Relaxed structures: Fm-3m PbSe(110) on Fd-3m Ca2Ta2O7(110)

3 cells of PbSe(110) on 1 of Ca2Ta2O7(110), with [1-1-2] along [1-10]; the film is strained by −2.2% and −2.2% in the plane and +2.1% along its normal. The learned potential PET-MAD placed the film on the substrate, for up to three pairs of terminations. DFT then relaxed up to 6 Å on each side of the interface, with the rest of the substrate held and the rest of the film rigid, and the same atoms of each slab alone.

The interface (20 Ca, 70 O, 33 Pb, 33 Se and 20 Ta atoms), relaxed in r2SCAN+rVV10:
176
Lattice="7.3624 0 0 0 10.412 0 0 0 57.6" pbc="T T F"
O 1.496 2.85 7.204
O 5.858 2.854 7.207
Ta 7.36 3.796 7.702
Ca 3.674 3.957 7.712
O 1.374 5.404 7.961
O 5.997 5.409 7.961
O 3.683 6.171 9.121
Ca 1.878 1.303 9.325
Ca 5.479 1.301 9.327
O 0.001 7.269 9.429
O 3.678 2.781 9.471
O 7.361 3.283 9.503
Ta 1.757 6.418 9.515
Ta 5.605 6.418 9.516
O 3.68 10.106 9.46
O 7.361 0.306 9.655
O 2.258 7.916 10.671
O 5.108 7.92 10.672
O 1.47 5.216 10.9
O 5.891 5.217 10.901
Ta 3.681 9.238 11.078
Ca 0 9.182 11.21
Ta 0 3.818 11.376
Ca 3.681 3.782 11.433
O 2.255 0.044 11.738
O 5.104 0.046 11.74
O 1.455 2.666 11.722
O 5.905 2.667 11.721
O 0 0.595 13.134
Ta 1.841 1.302 13.134
Ta 5.522 1.302 13.134
O 3.681 2.008 13.134
O 0 4.611 13.134
O 3.681 5.206 13.134
Ca 1.841 6.508 13.134
Ca 5.522 6.508 13.134
O 0 7.809 13.134
O 3.681 8.404 13.134
O 2.261 0 14.554
O 5.101 0 14.554
O 1.42 2.603 14.554
O 5.943 2.603 14.554
Ta 0 3.905 14.975
Ca 3.681 3.905 14.975
Ca 0 9.111 14.975
Ta 3.681 9.111 14.975
O 1.42 5.206 15.395
O 5.943 5.206 15.395
O 2.261 7.809 15.395
O 5.101 7.809 15.395
O 0 0 16.815
Ca 1.841 1.302 16.815
Ca 5.522 1.302 16.815
O 3.681 2.603 16.815
O 0 3.198 16.815
O 3.681 5.801 16.815
Ta 1.841 6.508 16.815
Ta 5.522 6.508 16.815
O 0 7.214 16.815
O 3.681 9.817 16.815
O 1.42 5.206 18.235
O 5.943 5.206 18.235
O 2.261 7.809 18.235
O 5.101 7.809 18.235
Ta 0 3.905 18.656
Ca 3.681 3.905 18.656
Ca 0 9.111 18.656
Ta 3.681 9.111 18.656
O 2.261 0 19.077
O 5.101 0 19.077
O 1.42 2.603 19.077
O 5.943 2.603 19.077
O 3.679 5.295 20.424
Ca 5.492 6.63 20.435
O 7.359 0.638 20.478
Ta 1.849 1.256 20.464
Ta 5.51 1.256 20.474
O 3.678 2.029 20.48
O 0.013 4.693 20.467
Ca 1.872 6.641 20.474
O 3.672 8.492 20.525
O 7.358 7.904 20.595
O 2.184 0.041 21.934
O 5.128 0.05 21.929
O 1.44 2.656 21.856
O 5.924 2.656 21.877
Ca 3.665 3.866 22.091
Ta 0.012 3.85 22.251
Ca 7.36 9.116 22.53
O 5.863 5.269 22.64
Ta 3.647 9.234 22.607
O 1.502 5.278 22.685
O 2.251 7.928 23.005
O 5.125 7.971 22.992
Ca 5.387 1.416 24.04
O 3.621 2.851 24.036
O 0.059 3.35 24.049
Ca 1.863 1.448 24.094
Ta 5.608 6.395 24.079
Ta 1.774 6.348 24.177
O 3.643 10.198 24.154
O 0.013 7.206 24.294
O 7.299 0.168 24.424
O 3.701 6.184 24.507
O 1.471 5.074 25.522
O 5.935 5.201 25.497
Ca 3.857 3.963 25.828
O 5.821 2.585 26
Ta 7.294 3.682 26.067
O 1.218 2.288 26.269
Pb 7.324 0.183 26.682
Se 2.126 8.093 28.033
Se 4.656 1.024 28.249
Se 7.141 4.539 28.42
Pb 4.5 6.531 28.42
Pb 2.321 2.786 28.666
Pb 3.377 9.763 30.18
Pb 0.998 6.583 30.316
Se 5.82 8.069 30.317
Se 0.953 1.123 30.382
Pb 5.825 2.697 30.389
Se 3.481 4.747 30.464
Se 7.099 4.634 32.63
Se 4.606 1.113 32.662
Pb 2.139 2.908 32.684
Pb 4.69 6.4 32.654
Se 2.156 8.11 32.674
Pb 7.072 9.835 32.7
Se 0.95 1.166 34.821
Pb 5.858 2.902 34.821
Se 3.404 4.637 34.821
Pb 0.95 6.372 34.821
Se 5.858 8.107 34.821
Pb 3.404 9.843 34.821
Se 4.631 1.166 37.039
Pb 2.177 2.902 37.039
Se 7.085 4.637 37.039
Pb 4.631 6.372 37.039
Se 2.177 8.107 37.039
Pb 7.085 9.843 37.039
Se 0.95 1.166 39.257
Pb 5.858 2.902 39.257
Se 3.404 4.637 39.257
Pb 0.95 6.372 39.257
Se 5.858 8.107 39.257
Pb 3.404 9.843 39.257
Se 4.631 1.166 41.475
Pb 2.177 2.902 41.475
Se 7.085 4.637 41.475
Pb 4.631 6.372 41.475
Se 2.177 8.107 41.475
Pb 7.085 9.843 41.475
Se 0.95 1.166 43.693
Pb 5.858 2.902 43.693
Se 3.404 4.637 43.693
Pb 0.95 6.372 43.693
Se 5.858 8.107 43.693
Pb 3.404 9.843 43.693
Se 4.637 1.161 45.807
Pb 2.179 2.903 45.803
Se 7.091 4.632 45.807
Pb 4.633 6.374 45.803
Se 2.183 8.102 45.807
Pb 7.088 9.845 45.803
Se 0.955 1.164 48.251
Pb 5.861 2.9 48.277
Se 3.409 4.634 48.251
Pb 0.953 6.371 48.277
Se 5.864 8.105 48.251
Pb 3.407 9.841 48.277
Se 4.643 1.158 50.248
Pb 2.163 2.916 50.209
Se 7.097 4.629 50.248
Pb 4.617 6.387 50.209
Se 2.189 8.1 50.248
Pb 7.071 9.857 50.209

The strained slab of Fm-3m PbSe(110) alone (33 Pb and 33 Se atoms), relaxed in r2SCAN+rVV10:
66
Lattice="7.3624 0 0 0 10.412 0 0 0 35.84" pbc="T T F"
Se 4.584 1.206 6.943
Se 7.039 4.677 6.942
Se 2.13 8.148 6.941
Pb 2.029 3.01 7.005
Pb 4.483 6.481 7.006
Pb 6.937 9.951 7.006
Pb 5.78 2.963 8.916
Pb 0.872 6.434 8.916
Pb 3.326 9.904 8.916
Se 0.887 1.214 8.951
Se 3.341 4.685 8.951
Se 5.795 8.156 8.952
Se 4.584 1.206 11.361
Pb 2.093 2.965 11.376
Se 7.038 4.677 11.36
Pb 4.548 6.435 11.376
Se 2.129 8.147 11.36
Pb 7.002 9.906 11.376
Se 0.887 1.216 13.479
Pb 5.795 2.951 13.479
Se 3.341 4.686 13.479
Pb 0.887 6.422 13.479
Se 5.795 8.157 13.479
Pb 3.341 9.892 13.479
Se 4.568 1.216 15.697
Pb 2.114 2.951 15.697
Se 7.022 4.686 15.697
Pb 4.568 6.422 15.697
Se 2.114 8.157 15.697
Pb 7.022 9.892 15.697
Se 0.887 1.216 17.915
Pb 5.795 2.951 17.915
Se 3.341 4.686 17.915
Pb 0.887 6.422 17.915
Se 5.795 8.157 17.915
Pb 3.341 9.892 17.915
Se 4.568 1.216 20.133
Pb 2.114 2.951 20.133
Se 7.022 4.686 20.133
Pb 4.568 6.422 20.133
Se 2.114 8.157 20.133
Pb 7.022 9.892 20.133
Se 0.887 1.216 22.352
Pb 5.795 2.951 22.352
Se 3.341 4.686 22.352
Pb 0.887 6.422 22.352
Se 5.795 8.157 22.352
Pb 3.341 9.892 22.352
Se 4.574 1.21 24.466
Pb 2.116 2.953 24.461
Se 7.029 4.681 24.466
Pb 4.571 6.423 24.461
Se 2.12 8.152 24.466
Pb 7.025 9.894 24.461
Se 0.892 1.213 26.909
Pb 5.799 2.949 26.935
Se 3.347 4.684 26.909
Pb 0.89 6.42 26.935
Se 5.801 8.154 26.909
Pb 3.344 9.891 26.935
Se 4.58 1.208 28.907
Pb 2.1 2.965 28.868
Se 7.035 4.678 28.907
Pb 4.554 6.436 28.868
Se 2.126 8.149 28.907
Pb 7.009 9.907 28.868
